Relaxed surfaces of YTiSi (P4/nmm)

Miller indices refer to the conventional cell with roughly a = 4.0 Å, c = 7.6 Å. A slab's termination, or an adsorbate's site, needn't be the most stable one. Unless it was free, the lattice is the bulk crystal's, which may come from another functional.

A (001) slab (4 Si, 4 Ti and 4 Y atoms), relaxed in PBEsol:
12
Lattice="3.9935 0 0 0 3.9935 0 0 0 27.9831" pbc="T T F"
Y 0.998 0.998 7.68
Si 2.995 2.995 8.458
Ti 2.995 0.998 10.229
Ti 0.998 2.995 10.229
Si 0.998 0.998 12.026
Y 2.995 2.995 12.83
Y 0.998 0.998 15.153
Si 2.995 2.995 15.957
Ti 2.995 0.998 17.754
Ti 0.998 2.995 17.754
Si 0.998 0.998 19.525
Y 2.995 2.995 20.303
